Relaxed structures: Fm-3m PrN(100) on P-3c1 Mg4Ta2O9(0001)

5 cells of PrN(100) on 3 of Mg4Ta2O9(0001), with [001] along [11-20]; the film is strained by +2.6% and −1.3% in the plane and −0.1% along its normal. The learned potential PET-MAD placed the film on the substrate, for up to three pairs of terminations. DFT then relaxed up to 6 Å on each side of the interface, with the rest of the substrate held and the rest of the film rigid, and the same atoms of each slab alone.

The interface (36 Mg, 45 N, 81 O, 45 Pr and 18 Ta atoms), relaxed in r2SCAN+rVV10:
225
Lattice="5.1353 0 0 -2.5676 13.3419 0 0 0 56" pbc="T T F"
Mg 0 2.961 6.761
Mg 2.567 7.409 6.761
Mg 0 11.856 6.761
O 1.677 0.121 7.149
O 4.188 1.387 7.146
O 1.836 2.927 7.149
O 4.245 4.568 7.149
O 1.62 5.834 7.146
O -0.732 7.375 7.149
O 1.677 9.015 7.149
O -0.947 10.281 7.146
O 1.836 11.822 7.149
Ta 2.567 4.443 7.979
Ta -0.001 8.89 7.979
Ta 2.567 13.338 7.979
Mg 2.567 1.479 8.511
Mg -0.001 5.926 8.511
Mg 2.567 10.374 8.511
O 0.746 1.298 9.465
O 3.316 3.148 9.467
O 1.068 4.444 9.465
O 3.314 5.745 9.465
O 0.749 7.596 9.467
O -1.5 8.892 9.465
O 0.746 10.193 9.465
O -1.819 12.043 9.467
O 1.068 13.339 9.465
Mg -0.001 2.964 10.334
Mg 2.567 7.412 10.334
Mg -0.001 11.859 10.334
Ta 0 0 10.959
Ta 2.568 4.447 10.959
Ta 0 8.894 10.959
O 4.387 1.55 11.779
O 1.6 3.025 11.779
O 4.284 4.32 11.779
O 1.819 5.997 11.779
O -0.968 7.472 11.779
O 1.716 8.768 11.779
O -0.748 10.444 11.779
O 1.6 11.919 11.779
O -0.851 13.215 11.779
Mg 2.568 1.482 12.732
Mg 0 5.93 12.732
Mg 2.568 10.377 12.732
Mg 0 2.965 13.183
Mg 2.568 7.412 13.183
Mg 0 11.859 13.183
O 3.419 0.127 14.136
O 0.968 1.423 14.136
O 3.316 2.897 14.136
O 0.851 4.574 14.136
O 3.536 5.87 14.136
O 0.748 7.345 14.136
O -1.716 9.021 14.136
O 0.968 10.317 14.136
O -1.82 11.792 14.136
Ta 0 0 14.946
Ta 2.568 4.447 14.946
Ta 0 8.895 14.946
Mg 2.568 1.482 15.615
Mg 0 5.93 15.615
Mg 2.568 10.377 15.615
O 1.486 0 16.448
O 4.392 1.287 16.448
O 1.825 3.161 16.448
O 4.053 4.447 16.448
O 1.825 5.734 16.448
O -0.743 7.608 16.448
O 1.486 8.895 16.448
O -0.743 10.181 16.448
O 1.825 12.055 16.448
Mg 0 2.965 17.28
Mg 2.568 7.412 17.28
Mg 0 11.859 17.28
Ta 0 0 17.949
Ta 2.568 4.447 17.949
Ta 0 8.895 17.949
O 0.748 1.55 18.759
O 3.536 3.025 18.759
O 0.851 4.32 18.759
O 3.316 5.997 18.759
O 0.968 7.472 18.759
O 3.419 8.768 18.759
O 0.748 10.444 18.759
O -1.6 11.919 18.759
O 0.851 13.215 18.759
Mg 2.568 1.482 19.712
Mg 0 5.93 19.712
Mg 2.568 10.377 19.712
Mg 0 2.965 20.163
Mg 2.568 7.412 20.163
Mg 0 11.859 20.163
O 1.716 0.127 21.116
O 4.167 1.423 21.116
O 1.819 2.897 21.116
O -0.851 4.574 21.116
O 1.6 5.87 21.116
O -0.748 7.345 21.116
O 1.716 9.021 21.116
O -0.968 10.317 21.116
O 1.819 11.792 21.116
Ta 2.564 4.443 21.909
Ta 5.116 0.022 21.972
Ta 0.015 8.876 21.978
Mg 2.585 10.392 22.373
Mg 2.565 1.463 22.593
Mg -0.019 5.921 22.584
O 3.682 0.002 23.448
O 0.762 1.247 23.449
O 3.299 3.146 23.389
O 1.026 4.423 23.373
O 3.277 5.767 23.414
O 0.722 7.611 23.437
O -1.516 8.976 23.503
O 0.894 10.188 23.493
O -1.824 11.937 23.533
Mg -0.057 2.951 24.354
Mg 2.601 7.372 24.513
Mg 0.054 11.891 24.454
Ta 2.495 4.449 24.852
Mg 2.591 10.396 24.905
Ta 0.071 0.03 25.041
Ta 0.038 8.835 25.02
O 1.48 3.122 25.696
O 4.118 4.209 25.729
O 1.753 8.845 25.747
O -0.782 10.372 25.703
O 1.689 11.911 25.738
O 1.795 0.025 25.793
O 4.405 1.53 25.778
O 1.827 5.945 25.767
O -0.777 7.367 25.835
Mg 2.609 1.775 26.438
Mg 0.037 5.613 26.468
Pr 0.055 2.12 28.435
Pr 2.607 10.244 28.439
Pr 0.06 12.761 28.432
N 2.641 2.062 28.455
Pr 2.624 5.201 28.52
N 0.083 5.272 28.486
Pr 0.055 7.801 28.631
N -2.484 13.003 28.637
N 2.647 7.685 28.742
N 0.156 10.303 28.716
N 0.056 2.345 30.912
N 2.626 4.96 30.932
Pr 2.634 2.253 30.966
Pr 0.066 4.964 31.018
N 2.643 10.319 31.04
Pr 2.634 12.927 31.04
N 0.062 12.957 31.042
N 0.06 7.661 31.087
Pr 2.632 7.698 31.125
Pr 0.066 10.345 31.111
Pr 0.066 2.306 33.665
N 2.634 2.306 33.665
N 0.066 4.974 33.665
Pr 2.634 4.974 33.665
Pr 0.066 7.642 33.665
N 2.634 7.642 33.665
N 0.066 10.311 33.665
Pr 2.634 10.311 33.665
Pr 0.066 12.979 33.665
N 2.634 12.979 33.665
N 0.066 2.306 36.264
Pr 2.634 2.306 36.264
Pr 0.066 4.974 36.264
N 2.634 4.974 36.264
N 0.066 7.642 36.264
Pr 2.634 7.642 36.264
Pr 0.066 10.311 36.264
N 2.634 10.311 36.264
N 0.066 12.979 36.264
Pr 2.634 12.979 36.264
Pr 0.066 2.306 38.864
N 2.634 2.306 38.864
N 0.066 4.974 38.864
Pr 2.634 4.974 38.864
Pr 0.066 7.642 38.864
N 2.634 7.642 38.864
N 0.066 10.311 38.864
Pr 2.634 10.311 38.864
Pr 0.066 12.979 38.864
N 2.634 12.979 38.864
N 0.066 2.306 41.463
Pr 2.634 2.306 41.463
Pr 0.066 4.974 41.463
N 2.634 4.974 41.463
N 0.066 7.642 41.463
Pr 2.634 7.642 41.463
Pr 0.066 10.311 41.463
N 2.634 10.311 41.463
N 0.066 12.979 41.463
Pr 2.634 12.979 41.463
Pr 0.066 2.306 44.062
N 2.634 2.306 44.062
N 0.066 4.974 44.062
Pr 2.634 4.974 44.062
Pr 0.066 7.642 44.062
N 2.634 7.642 44.062
N 0.066 10.311 44.062
Pr 2.634 10.311 44.062
Pr 0.066 12.979 44.062
N 2.634 12.979 44.062
Pr 2.635 2.307 46.681
Pr 0.068 4.975 46.681
Pr 2.635 7.643 46.681
Pr 0.068 10.312 46.681
Pr 2.635 12.98 46.681
N 0.066 2.308 46.772
N 2.634 4.976 46.772
N 0.066 7.644 46.772
N 2.634 10.313 46.772
N 0.066 12.981 46.772
N 2.637 2.302 49.13
N 0.069 4.97 49.13
N 2.637 7.639 49.13
N 0.069 10.307 49.13
N 2.637 12.976 49.13
Pr 0.068 2.305 49.234
Pr 2.636 4.973 49.234
Pr 0.068 7.642 49.234
Pr 2.636 10.31 49.234
Pr 0.068 12.979 49.234

The strained slab of Fm-3m PrN(100) alone (45 N and 45 Pr atoms), relaxed in r2SCAN+rVV10:
90
Lattice="5.1353 0 0 -2.5676 13.3419 0 0 0 34.56" pbc="T T F"
Pr 0.084 2.241 6.961
Pr 2.652 4.91 6.961
Pr 0.084 7.579 6.962
Pr 2.652 10.246 6.962
Pr 0.084 12.915 6.962
N 2.65 2.452 7.06
N 0.083 5.12 7.06
N 2.65 7.788 7.06
N 0.083 10.457 7.06
N -2.485 13.126 7.06
N 0.083 2.303 9.427
N 2.651 4.972 9.427
N 0.083 7.64 9.427
N 2.651 10.308 9.427
N 0.083 12.976 9.427
Pr 2.651 2.284 9.482
Pr 0.083 4.952 9.482
Pr 2.651 7.621 9.482
Pr 0.083 10.29 9.482
Pr -2.484 12.958 9.482
Pr 0.083 2.302 12.087
N 2.651 2.302 12.087
N 0.083 4.971 12.087
Pr 2.651 4.971 12.087
Pr 0.083 7.639 12.087
N 2.651 7.639 12.087
N 0.083 10.307 12.087
Pr 2.651 10.307 12.087
N -2.484 12.976 12.087
Pr 0.083 12.976 12.087
N 0.083 2.302 14.686
Pr 2.651 2.302 14.686
Pr 0.083 4.971 14.686
N 2.651 4.971 14.686
N 0.083 7.639 14.686
Pr 2.651 7.639 14.686
Pr 0.083 10.307 14.686
N 2.651 10.307 14.686
Pr -2.484 12.976 14.686
N 0.083 12.976 14.686
Pr 0.083 2.302 17.286
N 2.651 2.302 17.286
N 0.083 4.971 17.286
Pr 2.651 4.971 17.286
Pr 0.083 7.639 17.286
N 2.651 7.639 17.286
N 0.083 10.307 17.286
Pr 2.651 10.307 17.286
N -2.484 12.976 17.286
Pr 0.083 12.976 17.286
N 0.083 2.302 19.885
Pr 2.651 2.302 19.885
Pr 0.083 4.971 19.885
N 2.651 4.971 19.885
N 0.083 7.639 19.885
Pr 2.651 7.639 19.885
Pr 0.083 10.307 19.885
N 2.651 10.307 19.885
Pr -2.484 12.976 19.885
N 0.083 12.976 19.885
Pr 0.083 2.302 22.485
N 2.651 2.302 22.485
N 0.083 4.971 22.485
Pr 2.651 4.971 22.485
Pr 0.083 7.639 22.485
N 2.651 7.639 22.485
N 0.083 10.307 22.485
Pr 2.651 10.307 22.485
N -2.484 12.976 22.485
Pr 0.083 12.976 22.485
Pr 2.652 2.303 25.104
Pr 0.085 4.971 25.104
Pr 2.652 7.64 25.104
Pr 0.085 10.308 25.104
Pr -2.483 12.976 25.104
N 0.083 2.304 25.194
N 2.651 4.972 25.194
N 0.083 7.641 25.194
N 2.651 10.309 25.194
N 0.083 12.977 25.194
N 2.654 2.298 27.552
N 0.087 4.967 27.552
N 2.654 7.635 27.552
N 0.087 10.303 27.552
N -2.481 12.972 27.552
Pr 0.085 2.301 27.656
Pr 2.653 4.97 27.656
Pr 0.085 7.638 27.656
Pr 2.653 10.306 27.656
Pr 0.085 12.975 27.656
